Tetragonal Lu2AsO2 from first principles

Lu2AsO2 was derived from Lu2BiO2 (I4/mmm; itself a constructed crystal) by replacing Bi by As.

Method
The DFT code relaxed the cell in r2SCAN, with the DFT code's soft PAW datasets, plane waves to 500 eV, Gaussian smearing of 0.1 eV. A copy was also relaxed with the hybrid HSE06, PBEsol and the machine-learned potential SevenNet-0.

Computing times, on virtual CPUs of a shared AMD EPYC server
Method | k-points | One run
r2SCAN | 10×10×10 | 52 s on 1 CPU
PBEsol | 10×10×10 | 30 s on 1 CPU
r2SCAN (second run) | 10×10×10 | 29 s on 1 CPU
HSEsol | 8×8×8 | 38 s on 6 CPUs
HSE06 | 8×8×8 | 42 s on 6 CPUs
SevenNet-0 | n/a | under 1 s on 1 CPU
One run is the wall time to compute the 5-atom cell from scratch, at fixed geometry with those k-points, plus any analysis of its bands, orbitals and charges, which differs between methods.

HSE06 tends to make a metal's bands too wide and its moments too large, so a GGA is often nearer to measurement. The density of states is a broadened average over interpolated bands, and can be 20% or more from the value at the Fermi level itself.

Structure
Tetragonal, I4/mmm (No. 139), with a = 3.691 Å, c = 12.488 Å
O 4d (0, 1/2, 1/4)
Lu 4e (0, 0, 0.3396)
As 2a (0, 0, 0)

Properties
Property | r2SCAN | HSE06 | PBEsol | SevenNet-0
Formation energy (eV/atom) | −2.899 | −2.756 | −2.680 | −2.741
Volume per atom (Å³) | 17.02 | 17.29 | 16.65 | 16.68
Bulk modulus (GPa) | 88 | n/a | 86 | n/a
Density of states at E_F (states/eV per atom) | 0.14 | 0.12 | 0.14 | n/a
Shear modulus (GPa) | 30 | n/a | 32 | n/a
Highest phonon at Γ (cm⁻¹) | n/a | 602 | 600 | 545

It has no band gap in r2SCAN, and the states at the Fermi level are mainly As p. It has none in HSEsol or HSE06 either.

Stability
At 0 K, PBEsol finds no imaginary vibration at the zone centre, though SevenNet-0 finds almost no stiffness against one strain.